Relaxed structures from a DFT study of F on O's site in amorphous In-Ga-Zn oxide (In:Ga:Zn = 4:1:1)

They can include metastable forms and reference structures, such as a clean host or a free molecule. Learned potentials proposed many of the starting structures, and made any amorphous part.

A periodic cell (FGa12In48O101Zn12, charge +1), relaxed in r2SCAN:
174
Lattice="13.2307 0 0 0 13.2307 0 0 0 13.2307" pbc="T T T"
Ga 2.604 9.917 0.117
O 0.793 9.67 0.217
In 8.069 0.303 0.29
O 6.34 12.414 0.348
O 11.061 4.638 0.417
In 7.274 8.76 0.41
Ga 10.956 2.854 0.509
O 3.515 2.078 0.63
In 9.468 5.989 0.661
Ga 12.739 8.317 0.824
In 12.925 11.338 0.931
In 4.668 5.934 1.121
O 11.519 9.75 1.097
O 8.723 10.095 1.104
In 7.157 3.712 1.159
O 1.057 12.953 1.206
In 1.995 3.411 1.424
O 11.148 7.117 1.395
O 11.399 12.807 1.368
O 3.704 12.903 1.538
Zn 5.117 11.573 1.617
O 3.374 10.336 1.705
O 0.46 5.068 1.839
O 8.34 7.46 1.891
Ga 4.645 1.129 2.137
In 12.796 1.062 2.094
O 6.153 9.889 2.061
O 6.268 2.114 2.221
O 8.729 4.578 2.241
O 3.289 4.769 2.232
O 3.597 7.345 2.239
O 11.028 2.348 2.283
In 10.044 8.79 2.296
Zn 1.912 6.367 2.449
O 0.427 7.711 2.389
O 8.386 13.055 2.435
O 6.056 5.17 2.566
Zn 2.259 11.777 2.575
O 0.925 2.394 2.947
In 7.7 11.036 2.856
In 4.497 8.996 2.984
O 0.408 10.84 3.05
In 10.358 12.488 3.142
In 12.103 6.244 3.155
O 5.647 12.906 3.296
O 3.784 2.177 3.376
In 7.577 6.373 3.485
O 9.67 10.498 3.629
In 10.069 3.564 3.692
In 4.798 3.935 3.75
O 11.392 8.221 3.88
O 12.136 0.134 3.983
In 7.187 1.104 3.95
In 0.092 9.043 4.009
O 10.452 5.505 4.24
O 5.9 7.887 4.325
O 1.963 12.65 4.262
O 3.837 10.294 4.431
In 2.372 1.351 4.535
Zn 0.131 3.579 4.574
O 8.596 2.496 4.677
O 0.227 5.55 4.667
O 8.616 7.875 4.857
O 6.938 10.864 4.897
In 0.163 11.936 4.952
O 9.579 13.005 5.038
O 6.003 2.739 5.093
In 5.052 11.959 5.104
O 3.973 5.134 5.197
Zn 4.657 6.821 5.196
O 1.521 8.057 5.187
O 11.574 2.938 5.298
O 7.528 5.334 5.262
In 10.357 9.269 5.42
O 12.284 10.202 5.628
O 1.315 2.578 5.686
In 11.182 0.889 5.783
In 7.105 8.966 5.8
Ga 7.591 3.585 5.851
O 6.676 0.153 5.954
O 3.832 0.335 5.974
In 9.357 6.182 6.064
Ga 0.935 6.515 6.081
In 2.902 9.433 6.092
In 8.286 12.095 6.338
O 1.502 10.909 6.628
O 10.644 7.63 6.725
O 3.815 7.679 6.731
O 8.858 10.08 6.71
In 5.315 1.656 6.803
O 12.556 12.817 6.773
O 4.402 10.913 6.945
O 9.356 4.263 6.977
Zn 3.641 4.808 7.023
O 1.646 5.099 7.156
In 11.2 3.412 7.433
In 2.76 12.385 7.382
O 10.204 1.52 7.536
Zn 12.876 10.802 7.522
O 3.831 2.964 7.59
O 6.926 3.418 7.611
In 1.652 2.814 7.673
O 0.339 7.223 7.739
O 6.368 8.695 7.819
O 8.175 6.302 8.117
O 12.839 2.38 8.176
O 1.947 0.823 8.37
In 11.697 7.749 8.417
O 8.912 12.257 8.384
O 12.058 5.144 8.491
Ga 8.196 4.487 8.591
In 4.675 7.338 8.569
Zn 9.52 10.374 8.587
In 12.992 0.413 8.727
Ga 0.696 5.544 8.737
O 11.488 9.871 8.665
O 5.374 1.084 8.828
O 4.279 5.35 8.828
In 5.097 10.569 8.844
Ga 9.746 0.584 9.039
Zn 5.402 3.529 9.04
Ga 7.572 7.781 8.967
O 0.338 11.748 9.237
O 3.449 11.955 9.362
Zn 6.906 0.154 9.52
O 1.391 3.779 9.569
O 8.83 8.882 9.645
O 4.087 8.962 9.729
O 9.659 4.022 9.797
In 3.489 0.956 9.892
O 8.355 1.263 10.033
O 6.339 11.64 10.047
O 11.284 0.402 10.058
Ga 11.141 5.063 10.126
O 1.645 6.321 10.144
O 7 4.2 10.171
O 10.928 6.926 10.226
O 6.285 7.2 10.225
Zn 2.035 11.066 10.318
O 0.878 9.534 10.383
O 4.16 3.014 10.587
In 2.962 4.727 10.578
In 12.322 10.6 10.57
Ga 9.8 8.17 11.079
O 1.717 1.061 11.245
In 0.5 2.731 11.322
In 8.47 2.938 11.308
O 12.318 4.291 11.266
In 1.371 7.899 11.401
F 4.141 6.089 11.624
In 4.875 8.252 11.583
O 10.772 9.611 11.572
O 4.445 0.449 11.729
In 6.72 5.682 11.7
In 5.333 11.757 11.891
In 11.163 0.276 12.215
O 3.021 11.338 12.173
O 12.471 11.905 12.159
O 5.943 9.808 12.34
In 5.004 2.417 12.405
O 8.707 7.46 12.362
O 3.046 8.324 12.543
O 9.41 12.384 12.466
O 1.603 4.081 12.59
O 13.116 7.197 12.628
O 8.273 4.655 12.693
O 9.726 1.899 12.758
O 7.063 2.063 12.759
In 2.579 0.18 12.996
Zn 10.062 10.674 13.019
O 12.485 1.92 13.056
O 5.524 4.383 13.101
In 12.992 5.209 13.086
O 5.958 7.136 13.159

A periodic cell (FGa12In48O101Zn12, charge +1), relaxed in HSE06:
174
Lattice="13.2307 0 0 0 13.2307 0 0 0 13.2307" pbc="T T T"
Ga 2.62 9.928 0.112
In 8.055 0.306 0.296
O 0.816 9.69 0.253
O 6.329 12.426 0.348
O 11.031 4.616 0.374
In 7.283 8.746 0.395
Ga 10.938 2.834 0.499
O 3.532 2.089 0.646
In 9.464 5.975 0.668
Ga 12.776 8.319 0.839
In 12.916 11.337 0.93
In 4.679 5.937 1.13
O 11.538 9.728 1.09
O 8.735 10.062 1.094
In 7.147 3.712 1.154
O 1.04 12.955 1.189
O 11.159 7.091 1.397
O 11.396 12.782 1.403
In 1.992 3.401 1.488
Zn 5.12 11.611 1.647
O 3.686 12.926 1.55
O 3.391 10.353 1.7
O 0.407 5.095 1.929
O 8.345 7.447 1.896
In 12.773 1.047 2.095
Ga 4.622 1.158 2.142
O 6.165 9.904 2.052
O 6.252 2.129 2.235
O 8.723 4.556 2.225
O 3.282 4.79 2.224
O 3.619 7.358 2.234
O 11.029 2.354 2.276
In 10.064 8.769 2.271
Zn 1.916 6.382 2.445
O 0.438 7.731 2.413
O 8.367 13.028 2.445
O 6.055 5.169 2.568
Zn 2.239 11.789 2.569
In 7.727 10.998 2.847
O 0.905 2.366 2.953
In 4.513 9.014 2.964
O 0.404 10.838 3.065
In 12.115 6.241 3.173
In 10.346 12.475 3.155
O 5.612 12.936 3.315
O 3.759 2.205 3.383
In 7.566 6.381 3.488
O 9.677 10.479 3.611
In 10.054 3.551 3.68
In 4.805 3.938 3.747
In 7.163 1.101 3.942
O 11.39 8.219 3.872
O 12.119 0.126 3.991
In 0.079 9.049 4.018
O 10.466 5.474 4.231
O 5.915 7.891 4.303
O 1.932 12.669 4.262
O 3.865 10.286 4.437
In 2.347 1.358 4.525
Zn 0.119 3.594 4.615
O 8.581 2.482 4.657
O 0.184 5.566 4.735
O 8.618 7.856 4.86
O 6.943 10.857 4.885
In 0.147 11.935 4.945
O 9.586 12.989 5.048
O 5.995 2.736 5.102
In 5.061 11.954 5.108
O 4.01 5.152 5.173
O 7.566 5.31 5.24
Zn 4.642 6.859 5.184
O 1.484 8.084 5.23
O 11.569 2.912 5.302
In 10.356 9.253 5.407
O 12.269 10.208 5.62
O 1.37 2.628 5.687
In 11.178 0.874 5.786
Ga 7.596 3.571 5.845
In 7.122 8.96 5.779
O 6.666 0.14 5.949
O 3.819 0.323 5.967
In 9.379 6.157 6.045
Ga 0.911 6.535 6.118
In 2.891 9.459 6.076
In 8.282 12.09 6.324
O 1.504 10.924 6.629
O 10.634 7.622 6.716
O 3.818 7.728 6.707
O 8.868 10.085 6.684
In 5.283 1.64 6.776
O 12.561 12.818 6.772
O 9.389 4.256 6.979
Zn 3.639 4.79 6.977
O 4.396 10.931 6.954
O 1.656 5.126 7.184
In 11.216 3.395 7.425
In 2.745 12.4 7.377
O 10.227 1.509 7.541
Zn 12.867 10.809 7.519
O 3.829 2.966 7.587
O 6.972 3.402 7.607
In 1.652 2.809 7.683
O 0.29 7.212 7.771
O 6.41 8.639 7.774
O 8.21 6.278 8.119
O 12.855 2.365 8.158
O 1.949 0.827 8.383
In 11.654 7.752 8.417
O 8.895 12.258 8.365
O 12.059 5.1 8.505
In 4.727 7.379 8.509
Ga 8.228 4.474 8.592
Zn 9.513 10.368 8.571
In 12.976 0.411 8.725
O 4.362 5.389 8.734
O 11.489 9.866 8.666
O 5.367 1.127 8.819
Ga 0.672 5.539 8.75
In 5.048 10.618 8.858
Ga 9.73 0.579 9.031
Zn 5.471 3.427 9.026
Ga 7.594 7.75 8.954
O 0.315 11.753 9.256
O 3.417 11.973 9.355
Zn 6.89 0.175 9.521
O 1.422 3.776 9.583
O 8.841 8.86 9.629
O 4.139 8.96 9.704
O 9.661 4.021 9.83
In 3.478 0.965 9.906
O 11.268 0.392 10.044
O 8.352 1.268 10.032
Ga 11.154 5.047 10.144
O 1.67 6.321 10.119
O 6.293 11.671 10.051
O 7.009 4.185 10.172
O 10.928 6.916 10.219
O 6.306 7.192 10.222
Zn 2.01 11.094 10.343
In 3.078 4.779 10.351
O 0.882 9.538 10.44
O 4.174 3.029 10.577
In 12.319 10.579 10.576
Ga 9.799 8.159 11.077
O 1.733 1.088 11.273
In 8.458 2.938 11.32
O 12.366 4.327 11.273
In 0.538 2.768 11.375
In 1.393 7.873 11.395
F 4.132 6.082 11.577
In 4.902 8.255 11.563
O 10.757 9.608 11.553
O 4.449 0.466 11.725
In 6.706 5.667 11.692
In 5.33 11.762 11.91
In 11.142 0.277 12.189
O 3.036 11.361 12.182
O 12.404 11.875 12.169
O 5.96 9.808 12.327
In 4.986 2.438 12.408
O 8.726 7.463 12.377
O 3.068 8.36 12.499
O 9.401 12.398 12.491
O 8.25 4.663 12.694
O 13.19 7.18 12.672
O 9.688 1.894 12.765
O 7.041 2.067 12.77
O 1.493 4.022 12.759
In 2.587 0.197 13.01
O 12.432 1.879 13.027
Zn 10.07 10.677 13.008
O 5.518 4.393 13.106
O 5.952 7.133 13.143
In 12.969 5.207 13.156

A periodic cell (FGa12In48O101Zn12, charge -1), relaxed in r2SCAN:
174
Lattice="13.2307 0 0 0 13.2307 0 0 0 13.2307" pbc="T T T"
O 5.916 7.19 0.037
Ga 2.613 9.855 0.04
In 8.075 0.326 0.271
O 0.834 9.721 0.336
O 6.34 12.454 0.324
O 11 4.627 0.412
In 7.276 8.795 0.417
Ga 10.93 2.841 0.514
O 3.467 2.099 0.637
In 9.428 5.995 0.684
Ga 12.825 8.328 0.796
In 12.943 11.346 0.982
O 11.565 9.729 1.141
O 8.765 10.094 1.115
In 7.135 3.734 1.17
In 4.628 6.002 1.21
O 1.058 12.978 1.207
In 1.897 3.435 1.368
O 11.13 7.108 1.37
O 11.407 12.8 1.396
O 3.702 12.913 1.53
O 3.407 10.315 1.644
Zn 5.144 11.622 1.612
O 0.345 5.012 1.771
O 8.339 7.477 1.932
In 12.795 1.072 2.098
Ga 4.604 1.166 2.129
O 6.183 9.95 2.053
O 6.228 2.153 2.237
O 3.213 4.787 2.181
O 11.024 2.344 2.298
O 8.731 4.561 2.252
In 10.08 8.772 2.316
O 0.444 7.666 2.378
O 8.392 13.06 2.444
O 6.037 5.193 2.603
Zn 2.304 11.752 2.581
Zn 1.848 6.24 2.703
O 3.679 7.236 2.741
In 7.76 11.027 2.869
O 0.924 2.395 2.963
In 4.523 9.079 2.968
In 12.115 6.189 3.062
O 0.46 10.833 3.086
In 10.374 12.482 3.163
O 5.632 12.957 3.302
O 3.763 2.192 3.399
In 7.498 6.465 3.534
O 9.72 10.48 3.648
In 10.058 3.563 3.705
In 4.81 3.924 3.756
In 7.172 1.121 3.944
O 11.426 8.166 3.914
O 12.177 0.101 3.997
In 0.121 9.011 3.987
O 10.603 5.447 4.318
O 5.935 7.928 4.33
O 1.993 12.668 4.258
O 0.513 5.506 4.389
O 3.86 10.395 4.402
Zn 0.133 3.541 4.547
In 2.376 1.367 4.587
O 8.599 2.472 4.677
Zn 4.39 6.903 4.856
O 8.66 7.869 4.873
O 6.97 10.892 4.893
O 1.69 8.055 5.017
In 0.218 11.91 4.976
O 6.016 2.75 5.098
O 3.923 5.134 5.144
In 5.092 12.012 5.122
O 9.621 12.993 5.055
O 7.613 5.315 5.22
O 11.586 2.897 5.326
In 10.41 9.214 5.473
O 12.337 10.168 5.643
O 1.202 2.484 5.75
In 11.245 0.839 5.8
In 7.139 8.977 5.794
Ga 7.622 3.59 5.866
Ga 1.055 6.485 5.866
O 6.696 0.175 5.991
O 3.858 0.376 6.006
In 9.395 6.164 6.106
In 2.962 9.463 6.052
In 8.317 12.111 6.362
O 3.893 7.711 6.626
O 1.553 10.905 6.643
O 8.898 10.102 6.696
In 5.333 1.723 6.845
O 12.608 12.782 6.816
O 10.485 7.692 6.935
O 4.453 10.944 6.942
O 9.284 4.2 6.963
Zn 3.648 4.863 6.984
O 1.635 5.099 7.066
O 0.149 7.168 7.265
In 2.803 12.398 7.402
O 10.2 1.434 7.536
In 11.138 3.31 7.457
O 3.79 3.01 7.578
O 6.856 3.412 7.606
Zn 12.916 10.754 7.552
In 1.62 2.856 7.713
O 6.44 8.754 7.813
O 8.063 6.274 8.065
O 11.868 5.056 8.336
O 1.958 0.837 8.371
O 12.834 2.346 8.364
O 8.98 12.215 8.391
Ga 0.48 5.588 8.501
In 4.795 7.385 8.468
In 11.774 7.69 8.527
Ga 8.132 4.473 8.6
Zn 9.61 10.341 8.57
O 11.57 9.832 8.731
In 13.04 0.342 8.802
O 4.26 5.438 8.759
In 5.17 10.592 8.839
O 5.337 1.17 8.88
Ga 7.656 7.797 8.955
Ga 9.758 0.535 9.076
Zn 5.295 3.633 9.084
O 0.4 11.661 9.287
O 3.495 11.974 9.37
O 1.314 4.033 9.508
Zn 6.85 0.245 9.58
O 4.139 8.975 9.67
O 8.794 8.98 9.695
O 9.595 3.952 9.757
O 0.029 6.781 9.825
In 3.451 1.02 9.911
O 11.297 0.382 10.089
O 8.368 1.245 10.056
Ga 11.078 5.056 10.057
O 10.524 6.809 10.127
O 6.343 11.711 10.066
O 6.938 4.212 10.188
O 6.37 7.271 10.22
Zn 2.142 10.99 10.309
O 4.002 3.143 10.604
In 2.856 4.979 10.607
O 1.072 9.471 10.641
In 12.458 10.43 10.663
Ga 9.728 8.157 11.1
O 1.646 1.084 11.212
In 0.427 2.771 11.197
O 12.159 4.215 11.248
In 1.483 7.529 11.178
In 8.435 2.953 11.314
F 4.504 6.054 11.483
In 4.887 8.268 11.558
O 10.827 9.495 11.624
O 4.407 0.514 11.737
In 6.699 5.733 11.722
In 5.301 11.787 11.892
In 11.17 0.25 12.229
O 3.071 11.347 12.183
O 12.413 11.819 12.197
O 5.952 9.834 12.318
In 4.931 2.521 12.389
O 8.63 7.487 12.41
O 9.422 12.361 12.493
O 1.471 4.04 12.565
O 13.211 7.21 12.636
O 3.087 8.224 12.578
O 7.003 2.087 12.741
O 8.236 4.676 12.698
O 9.667 1.885 12.791
In 2.555 0.206 12.987
In 12.903 5.234 13.013
Zn 10.131 10.651 13.018
O 12.434 1.885 13.057
O 5.491 4.415 13.188

A periodic cell (FGa12In48O101Zn12, charge -1), relaxed in HSE06:
174
Lattice="13.2307 0 0 0 13.2307 0 0 0 13.2307" pbc="T T T"
Ga 2.638 9.872 0.042
O 5.914 7.191 0.051
In 8.064 0.329 0.276
O 10.969 4.606 0.343
O 6.335 12.462 0.323
In 7.283 8.783 0.414
O 0.863 9.737 0.359
Ga 10.908 2.826 0.51
O 3.477 2.121 0.644
In 9.418 5.971 0.697
Ga 12.877 8.328 0.8
In 12.932 11.338 0.972
O 11.593 9.692 1.13
O 8.782 10.06 1.105
In 7.129 3.721 1.163
In 4.646 6.003 1.235
O 1.049 12.968 1.181
In 1.895 3.445 1.412
O 11.122 7.067 1.385
O 11.409 12.767 1.427
O 3.697 12.947 1.54
O 3.429 10.342 1.647
Zn 5.16 11.668 1.654
O 0.291 5.008 1.822
O 8.341 7.456 1.95
In 12.777 1.056 2.085
Ga 4.592 1.207 2.124
O 6.201 9.966 2.055
O 6.234 2.149 2.244
O 8.746 4.499 2.212
O 3.192 4.833 2.171
O 11.03 2.347 2.292
In 10.1 8.749 2.29
O 0.448 7.671 2.394
O 8.384 13.031 2.453
O 6.045 5.19 2.623
Zn 2.284 11.773 2.564
Zn 1.835 6.245 2.717
O 3.708 7.266 2.756
O 0.917 2.366 2.945
In 7.792 10.993 2.869
In 4.543 9.107 2.961
In 12.112 6.188 3.08
O 0.456 10.829 3.093
In 10.372 12.467 3.176
O 5.611 12.978 3.326
O 3.758 2.235 3.397
In 7.469 6.501 3.56
O 9.734 10.459 3.629
In 10.045 3.549 3.691
In 4.84 3.928 3.784
In 7.163 1.114 3.943
O 11.425 8.163 3.91
O 12.17 0.095 4.001
In 0.11 9.015 3.989
O 10.612 5.414 4.319
O 5.949 7.947 4.337
O 1.97 12.682 4.254
O 0.515 5.521 4.409
O 3.893 10.395 4.417
Zn 0.14 3.538 4.538
In 2.389 1.363 4.571
O 8.594 2.459 4.666
Zn 4.367 6.942 4.841
O 8.656 7.859 4.892
O 6.986 10.89 4.891
O 1.661 8.082 5.048
In 0.208 11.908 4.966
O 6.023 2.737 5.11
O 3.979 5.156 5.144
In 5.114 12.01 5.135
O 9.637 12.976 5.062
O 7.646 5.291 5.194
O 11.596 2.873 5.314
In 10.413 9.194 5.471
O 12.331 10.169 5.634
O 1.298 2.557 5.718
In 11.249 0.828 5.8
In 7.155 8.984 5.796
Ga 7.639 3.577 5.87
Ga 1.04 6.499 5.883
O 6.702 0.164 5.994
O 3.859 0.371 6.002
In 2.954 9.491 6.042
In 9.399 6.147 6.1
In 8.327 12.11 6.358
O 3.882 7.752 6.615
O 1.561 10.926 6.645
O 8.913 10.107 6.679
In 5.327 1.714 6.841
O 12.611 12.775 6.806
O 10.473 7.676 6.929
O 9.296 4.192 6.962
Zn 3.645 4.853 6.962
O 4.456 10.963 6.956
O 1.65 5.136 7.095
O 0.086 7.136 7.257
In 11.147 3.302 7.42
In 2.802 12.415 7.4
O 10.208 1.431 7.528
Zn 12.907 10.761 7.548
O 3.8 3.012 7.575
O 6.878 3.396 7.606
In 1.627 2.853 7.703
O 6.459 8.714 7.791
O 8.074 6.249 8.071
O 12.844 2.317 8.246
O 1.962 0.843 8.382
O 11.86 5.014 8.352
In 4.804 7.416 8.433
O 8.979 12.215 8.38
Ga 0.451 5.584 8.507
In 11.745 7.68 8.532
Ga 8.144 4.459 8.608
Zn 9.601 10.328 8.566
O 4.313 5.463 8.714
O 11.57 9.819 8.726
In 13.026 0.35 8.783
O 5.318 1.167 8.87
In 5.124 10.63 8.859
Ga 7.654 7.768 8.952
Ga 9.746 0.541 9.064
Zn 5.315 3.617 9.074
O 0.366 11.677 9.303
O 3.46 11.98 9.364
O 1.317 4.005 9.5
Zn 6.832 0.258 9.594
O 8.795 8.95 9.683
O 4.178 8.975 9.661
O 9.583 3.948 9.788
O 0.007 6.799 9.807
In 3.446 1.036 9.921
O 11.29 0.401 10.073
O 8.362 1.246 10.054
Ga 11.08 5.033 10.07
O 10.518 6.788 10.132
O 6.302 11.727 10.079
O 6.936 4.204 10.193
O 6.379 7.262 10.233
Zn 2.107 11.011 10.327
In 2.903 5.068 10.448
O 3.996 3.174 10.592
O 1.058 9.469 10.656
In 12.444 10.41 10.657
Ga 9.72 8.136 11.1
O 1.661 1.109 11.237
In 0.483 2.809 11.24
O 12.203 4.224 11.24
In 1.486 7.513 11.158
In 8.416 2.949 11.324
F 4.521 6.044 11.503
In 4.903 8.265 11.554
O 10.81 9.485 11.6
O 4.406 0.533 11.734
In 6.688 5.725 11.726
In 5.296 11.788 11.915
In 11.151 0.251 12.202
O 3.082 11.37 12.189
O 12.337 11.782 12.203
O 5.959 9.829 12.32
In 4.91 2.553 12.378
O 8.641 7.485 12.429
O 3.1 8.264 12.543
O 9.415 12.375 12.511
O 6.977 2.088 12.739
O 1.403 4.01 12.676
O 8.21 4.68 12.696
O 0.034 7.186 12.665
O 9.63 1.881 12.801
In 2.571 0.226 12.997
Zn 10.138 10.652 12.997
O 12.387 1.843 13.055
In 12.884 5.228 13.054
O 5.489 4.417 13.215
